Relaxed point defects in AgLuSi2O6 (C2/c)

Each is one defect in a periodic cell, named by the atoms that it adds and removes. Nearby atoms may have rearranged, and its site needn't be the most stable one. Unless it was free, the lattice is the bulk crystal's, which may come from another functional.

One O vacancy (Ag8Lu8O47Si16), relaxed in HSE06:
79
Lattice="-10.1622 0 0.0313 6.9786 0 10.3193 11.754 9.59 -5.2066" pbc="T T T"
Ag 6.279 7.668 -3.875
Lu 1.185 8.48 -3.861
O -0.369 7.032 -3.537
O 4.277 9.153 -2.579
O -0.784 4.694 -2.462
O -3.252 4.119 -1.772
O 11.963 8.881 -1.812
O 6.996 7.386 -1.585
Si -1.705 4.005 -1.278
Si 2.523 4.005 -1.259
Lu 5.497 5.902 -1.329
Ag 0.372 6.718 -1.27
Si 3.347 8.702 -1.292
Si 7.571 8.86 -1.295
O -1.117 2.552 -0.945
O 3.874 7.242 -0.88
O 9.124 8.944 -0.799
O 4.067 4.098 -0.748
O 1.593 4.666 -0.063
O 6.667 9.548 -0.116
O -6.63 0.153 0.113
O -1.554 4.885 0.119
O 1.042 0.587 0.782
O 6.162 5.478 0.763
O 11.334 7.037 0.936
O -3.932 2.23 0.992
Si -3.358 0.763 1.306
Ag -0.35 2.833 1.281
Lu 4.856 3.8 1.267
Si 1.734 5.578 1.307
Si 7.708 5.568 1.285
Ag 4.739 7.705 1.279
Lu 9.788 8.508 1.261
Si -7.58 0.667 1.38
O 8.273 7.026 1.607
O -1.816 0.671 1.814
O 3.272 5.432 1.822
O -4.284 0.078 2.476
O 0.777 4.955 2.513
O 12.893 9.475 2.632
O 7.8 4.687 2.678
Ag 2.948 2.416 2.887
O 10.425 8.925 3.335
O 5.335 4.175 3.358
O 5.437 7.368 3.536
O 0.312 2.597 3.555
Si 11.966 8.833 3.84
Si 16.179 8.832 3.82
Lu -1.208 1.087 3.892
Si 6.866 4.028 3.882
Si 0.867 4.066 3.897
Lu 3.914 5.918 3.879
Ag 8.976 6.765 3.875
O -2.717 2.569 4.224
O 12.53 7.371 4.182
O 2.442 4.088 4.366
O 7.552 8.913 4.375
O 15.247 9.504 5.007
O 10.133 4.695 5.072
O 1.916 0.069 5.226
O 6.999 4.903 5.276
O -0.54 0.665 5.946
O 4.515 5.462 5.945
O 9.684 7.004 6.14
O 4.729 2.308 6.243
Si 1.011 0.749 6.43
Si 5.234 0.819 6.449
Lu 3.147 3.655 6.448
Ag 8.132 2.845 6.48
Si 6.056 5.566 6.46
Si 10.281 5.56 6.473
O 1.594 2.207 6.747
O 11.832 5.453 6.945
O -3.384 0.655 7
O 4.302 0.109 7.632
O 9.37 4.881 7.668
O 8.932 2.545 8.739
Lu 7.396 1.071 9.044
Ag 2.281 1.918 9.032
